Nb4GaSi (I422)

This crystal was built from Zr4GaSi (I422; itself a constructed crystal) by replacing Zr by Nb.

Structure relaxed by r2SCAN in our DFT code. Relaxed separately: the hybrid HSE06 (our DFT code), PBEsol (our DFT code) and the hybrid HSEsol+SOC (our DFT code).

Computing times, on virtual CPUs of a shared Intel Xeon server
Method | k-points | One run
r2SCAN (our DFT code) | 9×9×9 | 74 s on 1 CPU
PBEsol (our DFT code) | 9×9×9 | 60 s on 1 CPU
MS2 (VASP) | 9×9×9 | not given
HSE06 (our DFT code) | 7×7×7 | 94 s on 4 CPUs
HSEsol+SOC (our DFT code) | 7×7×7 | 3.3 min on 16 CPUs
PBEsol+DMFT (w2dynamics) | 10×10×10 | not given
One run is the wall time to compute the 6-atom cell from scratch, at fixed geometry with those k-points, plus any analysis of its bands, orbitals and charges, which differs between methods. DMFT's k-points and times are for primitive cells, which can have fewer atoms, and one run covers its bands and all the iterations of its loop.

HSE06 tends to make a metal's bands too wide and its moments too large, so a GGA is often nearer to measurement. HSEsol+SOC tends to make a metal's bands too wide and its moments too large, so a GGA is often nearer to measurement. HSEsol is HSE06's screened hybrid on PBEsol in place of PBE. The density of states is a broadened average over interpolated bands, and can be 20% or more from the value at the Fermi level itself.

The crystal is tetragonal (I422). Its primitive cell in POSCAR format:
Nb4GaSi
1.0
-3.1153 3.1153 2.5771
3.1153 -3.1153 2.5771
3.1153 3.1153 -2.5771
Si Ga Nb
1 1 4
Direct
0.5 0.5 0
0 0 0
0.9097 0.4097 0.8193
0.4097 0.5903 0.5
0.5903 0.0903 0.1807
0.0903 0.9097 0.5

At 0 K, r2SCAN finds no imaginary vibration at the zone centre.

Property | r2SCAN | HSE06 | PBEsol | HSEsol+SOC
Formation energy (eV/atom) | −0.481 | −0.515 | −0.461 | n/a
Volume per atom (Å³) | 16.67 | 16.53 | 16.33 | 16.23
Bulk modulus (GPa) | n/a | 197 | 193 | n/a
Density of states at E_F (states/eV per atom) | 0.62 | 0.51 | 0.67 | 0.51
Shear modulus (GPa) | n/a | n/a | 111 | n/a
Debye temperature from elasticity (K) | n/a | n/a | 486 | n/a
Highest phonon at Γ (cm⁻¹) | 386 | 391 | 387 | n/a

It has no band gap in r2SCAN, and the states at the Fermi level are mainly Nb d. It has none in HSE06 or HSEsol+SOC either. Dynamical mean-field theory (PBEsol+DMFT in w2dynamics; U = 3 eV and J = 0.48 eV on Nb d) describes the paramagnet at 600 K. Such results depend on U and J. The paramagnet is a Fermi liquid. It has a mass enhancement of 1.1 and no large unscreened d moment.